Relaxed point defects in SrHgSiSe4 (Ama2)

Each is one defect in a periodic cell, named by the atoms that it adds and removes. Nearby atoms may have rearranged, and its site needn't be the most stable one. Unless it was free, the lattice is the bulk crystal's, which may come from another functional.

As in place of one Se atom (AsHg8Se31Si8Sr8, charge +3), relaxed in HSE06:
56
Lattice="0 -10.6641 -6.6323 0 10.6641 -6.6323 10.7666 0 -6.6323" pbc="T T T"
Hg 8.055 -1.693 -16.99
Si 8.151 2.308 -16.652
Se 6.29 2.395 -15.328
Se 10 2.418 -15.331
Se 8.122 -4.685 -14.885
Se 8.131 -1.059 -14.521
Hg 8.131 3.502 -13.666
Hg 7.332 -6.918 -13.466
Si 8.128 -3.034 -13.345
Sr 5.478 -0.036 -13.256
Si 8.057 7.667 -13.33
Se 9.96 -2.952 -11.99
Se 6.28 -2.919 -12.016
Se 4.12 2.989 -12.026
Se 6.243 7.76 -11.958
Se 9.904 7.755 -12.006
Se 8.184 -9.915 -11.641
Se 2.723 -0.759 -11.618
Se 8.211 0.716 -11.459
Se 8.258 -6.37 -11.187
Se 2.762 -4.354 -11.207
Se 8.064 4.307 -11.215
Hg 8.162 -1.902 -10.31
Hg 3.132 1.473 -10.206
Sr 10.713 5.461 -10.169
Sr 5.552 -5.267 -10.015
Si 2.721 -2.385 -10.033
Si 8.147 2.388 -9.996
Sr 5.42 5.45 -9.913
Sr 0 5.445 -9.692
Se 10.198 2.181 -8.778
Se 4.55 -2.466 -8.669
Se 0.871 -2.434 -8.709
Se 6.28 2.356 -8.696
Se 4.552 8.246 -8.676
Se 0.895 8.198 -8.613
Se 2.777 4.564 -8.362
Se 8.06 -4.645 -8.218
Se 2.254 -6.005 -8.14
Se 2.726 -9.837 -8.031
Se 8.055 -1.049 -7.91
Se 2.771 0.971 -7.782
Si 2.51 -7.899 -6.952
As 0.257 -6.952 -7.02
Hg 2.826 6.995 -7.035
Hg 2.707 -3.147 -6.867
Si 2.782 3.026 -6.734
Sr 0.008 -0.009 -6.612
Sr 0.017 10.425 -6.628
Sr 5.446 -0.037 -6.477
Se 0.911 2.957 -5.435
Se 4.572 2.951 -5.319
Se 2.697 -0.795 -4.966
Se 2.673 -4.338 -4.597
Hg 2.603 1.699 -3.828
Si 2.694 -2.393 -3.361

As in place of one Se atom (AsHg8Se31Si8Sr8, charge +2, atomic moments summing to 0.6 μB), relaxed in HSE06:
56
Lattice="0 -10.6641 -6.6323 0 10.6641 -6.6323 10.7666 0 -6.6323" pbc="T T T"
Hg 8.121 -1.829 -16.985
Si 8.223 2.28 -16.798
Sr 10.748 5.471 -16.372
Se 6.362 2.319 -15.433
Se 10.058 2.303 -15.44
Se 8.136 -4.607 -14.95
Se 8.108 -1.018 -14.558
Hg 7.975 -7.079 -13.724
Hg 7.519 3.622 -13.57
Si 8.112 -2.993 -13.388
Si 8.036 7.613 -13.36
Sr 5.388 -0.1 -13.236
Se 6.251 -2.931 -12.07
Se 9.906 7.72 -12.069
Se 9.925 -2.938 -12.003
Se 6.23 7.734 -11.984
Se 4.34 2.969 -11.925
Se 8.134 -10.003 -11.687
Se 2.465 -0.618 -11.559
Se 8.042 0.738 -11.64
As 1.968 3.291 -11.616
Se 8.267 -6.387 -11.275
Se 2.695 -4.225 -11.273
Se 8.042 4.302 -11.206
Hg 8.117 -1.76 -10.42
Sr 5.469 -5.295 -10.117
Si 2.611 -2.31 -10.026
Hg 1.327 1.161 -10.028
Si 8.072 2.313 -10.033
Sr 5.436 5.409 -9.816
Se 4.514 -2.34 -8.776
Se 6.228 2.388 -8.695
Se 9.935 2.419 -8.73
Se 4.534 8.271 -8.68
Se 0.83 -2.45 -8.64
Se 2.833 -5.955 -8.478
Se 8.03 -4.692 -8.275
Se 2.704 4.617 -8.324
Se 2.718 -9.68 -8.008
Se 7.994 -1.11 -7.963
Se 2.758 1.017 -7.825
Si 2.869 -7.641 -7.088
Hg 2.7 7.077 -7.091
Hg 2.828 -3.432 -7.018
Sr 10.674 -0.114 -6.831
Si 2.699 3.013 -6.741
Sr 5.407 -0.003 -6.598
Sr 0.03 -0.014 -6.518
Se 4.547 2.931 -5.401
Se 0.843 2.967 -5.411
Se 2.725 -0.758 -5.02
Se 2.721 -4.301 -4.612
Hg 2.638 1.742 -3.846
Si 2.718 -2.315 -3.417
Sr 0.021 5.343 -3.359
Se 0.868 -2.385 -2.093

As in place of one Se atom (AsHg8Se31Si8Sr8, charge +1), relaxed in HSE06:
56
Lattice="0 -10.6641 -6.6323 0 10.6641 -6.6323 10.7666 0 -6.6323" pbc="T T T"
Hg 8.101 -1.754 -17.004
Si 8.139 2.329 -16.688
Sr 10.752 5.487 -16.427
Se 6.249 2.384 -15.392
Se 9.929 2.445 -15.288
Se 8.11 -4.605 -14.941
Se 8.104 -1.021 -14.553
Hg 8.022 -7.082 -13.697
Hg 7.987 3.552 -13.684
Si 8.104 -2.994 -13.375
Si 8.058 7.66 -13.365
Sr 5.411 -0.045 -13.252
Sr 10.764 0.003 -13.206
Se 6.255 -2.929 -12.041
Se 9.93 -2.907 -12.013
Se 9.913 7.739 -12.045
Se 6.24 7.777 -12
Se 4.088 3.128 -11.886
Se 2.694 -0.839 -11.687
As 1.568 3.298 -11.69
Se 8.169 -9.938 -11.631
Se 8.043 0.731 -11.613
Se 2.706 -4.37 -11.293
Se 8.207 -6.368 -11.245
Se 8.014 4.293 -11.237
Hg 8.078 -1.769 -10.387
Hg 1.952 1.252 -10.26
Si 2.704 -2.428 -10.077
Sr 5.436 -5.352 -10.033
Si 8.062 2.332 -10.033
Sr 10.737 5.332 -10.011
Sr 5.413 5.43 -9.871
Se 0.875 -2.454 -8.726
Se 4.539 -2.465 -8.733
Se 6.223 2.424 -8.692
Se 9.921 2.418 -8.709
Se 4.555 8.289 -8.674
Se 2.69 -6.005 -8.465
Se 2.697 4.588 -8.365
Se 8.031 -4.623 -8.289
Se 2.718 -9.711 -8.013
Se 8.069 -1.044 -7.937
Se 2.703 0.954 -7.844
Hg 2.734 7.052 -7.095
Si 2.683 -7.687 -7.05
Hg 2.725 -3.488 -7.012
Si 2.682 2.997 -6.783
Sr 10.764 -0.091 -6.72
Sr 5.431 0.002 -6.622
Se 0.843 2.949 -5.43
Se 4.535 2.915 -5.449
Se 2.722 -0.712 -5.016
Se 2.712 -4.234 -4.571
Hg 2.672 1.763 -3.84
Si 2.731 -2.269 -3.408
Se 0.89 -2.364 -2.066

As in place of one Se atom (AsHg8Se31Si8Sr8, atomic moments summing to 0.5 μB), relaxed in HSE06:
56
Lattice="0 -10.6641 -6.6323 0 10.6641 -6.6323 10.7666 0 -6.6323" pbc="T T T"
Hg 8.09 -1.76 -16.993
Si 8.109 2.327 -16.691
Sr 10.705 5.414 -16.446
Se 6.23 2.361 -15.392
Se 9.888 2.45 -15.279
Se 8.073 -4.611 -14.951
Se 8.08 -1.022 -14.542
Hg 8.01 -7.08 -13.682
Hg 7.889 3.506 -13.643
Si 8.082 -3.004 -13.376
Si 8.059 7.651 -13.351
Sr 5.384 0.023 -13.201
Se 4.589 2.934 -12.065
Se 6.238 -2.926 -12.033
Se 9.914 -2.928 -12.021
Se 9.909 7.718 -12.021
Se 6.235 7.762 -11.991
Se 8.163 -9.941 -11.636
Se 2.685 -0.7 -11.59
Se 8.114 0.709 -11.588
Se 2.697 -4.293 -11.255
Se 8.102 -6.357 -11.229
Se 8.106 4.281 -11.213
Hg 8.068 -1.797 -10.371
Hg 2.064 1.763 -10.349
Sr 5.397 -5.339 -9.986
Si 2.694 -2.334 -10.048
Si 8.113 2.316 -10.016
Sr 5.366 5.285 -9.979
Sr 0.023 -5.342 -9.939
Se 0.862 -2.438 -8.699
Se 4.539 -2.428 -8.708
Se 6.253 2.39 -8.697
Se 9.948 2.417 -8.655
Se 4.536 8.248 -8.729
Se 2.759 -6.061 -8.406
Se 8.018 -4.642 -8.261
Se 2.687 4.625 -8.299
Se 2.713 1.021 -7.966
Se 2.697 -9.642 -7.922
Se 8.077 -1.053 -7.922
Hg 2.726 -3.633 -7.08
Hg 2.743 7.129 -7.06
Si 2.817 -7.64 -6.795
Si 2.691 2.984 -6.765
Sr 0.025 10.545 -6.685
Sr 0.03 -0.008 -6.631
Sr 5.402 -0.012 -6.638
As 0.934 -7.397 -5.431
Se 0.859 2.909 -5.406
Se 4.528 2.879 -5.416
Se 2.71 -0.728 -5.008
Se 2.658 -4.335 -4.613
Hg 2.667 1.758 -3.75
Si 2.702 -2.343 -3.45
Se 0.869 -2.402 -2.095

As in place of one Se atom (AsHg8Se31Si8Sr8, charge -1), relaxed in HSE06:
56
Lattice="0 -10.6641 -6.6323 0 10.6641 -6.6323 10.7666 0 -6.6323" pbc="T T T"
Hg 8.074 -1.78 -16.992
Si 8.072 2.319 -16.692
Se 6.222 2.392 -15.365
Se 9.859 2.424 -15.278
Se 8.07 -4.622 -14.941
Se 8.079 -1.031 -14.543
Hg 8.068 -7.121 -13.68
Hg 7.95 3.548 -13.663
Si 8.083 -3.01 -13.373
Si 8.1 7.655 -13.369
Sr 0.072 0.037 -13.23
Sr 5.37 0.045 -13.198
Se 4.587 2.933 -12.081
Se 6.253 -2.923 -12.014
Se 9.922 -2.924 -12.026
Se 6.259 7.733 -12.025
Se 9.927 7.745 -12.009
Se 8.085 -9.96 -11.624
Se 2.735 -0.68 -11.555
Se 8.114 0.708 -11.621
Se 2.709 -4.306 -11.251
Se 8.057 -6.367 -11.232
Se 8.103 4.3 -11.225
Hg 8.085 -1.786 -10.362
Hg 2.035 1.958 -10.28
Si 2.719 -2.33 -10.061
Si 8.102 2.32 -10.054
Sr 5.351 5.247 -9.999
Sr 0.027 5.303 -9.966
Sr 0.033 -5.341 -9.934
Sr 5.379 -5.345 -9.938
Se 0.878 -2.431 -8.709
Se 4.544 -2.449 -8.693
Se 6.26 2.387 -8.711
Se 9.927 2.417 -8.697
Se 4.554 8.238 -8.727
Se 2.721 -6.108 -8.38
Se 8.088 -4.621 -8.302
Se 2.703 4.64 -8.261
Se 2.724 1.036 -7.967
Se 2.738 -9.644 -7.93
Se 8.122 -1.033 -7.915
Hg 2.696 -3.708 -7.108
Hg 2.708 7.184 -7.039
Si 2.708 -7.66 -6.693
Sr 5.399 -0.024 -6.663
Si 2.705 2.98 -6.746
Sr 0.048 -0.015 -6.641
As 0.729 -7.63 -5.507
Se 0.873 2.897 -5.391
Se 4.546 2.884 -5.406
Se 2.724 -0.738 -5.027
Se 2.697 -4.316 -4.615
Hg 2.715 1.737 -3.739
Si 2.724 -2.339 -3.449
Se 0.882 -2.401 -2.104
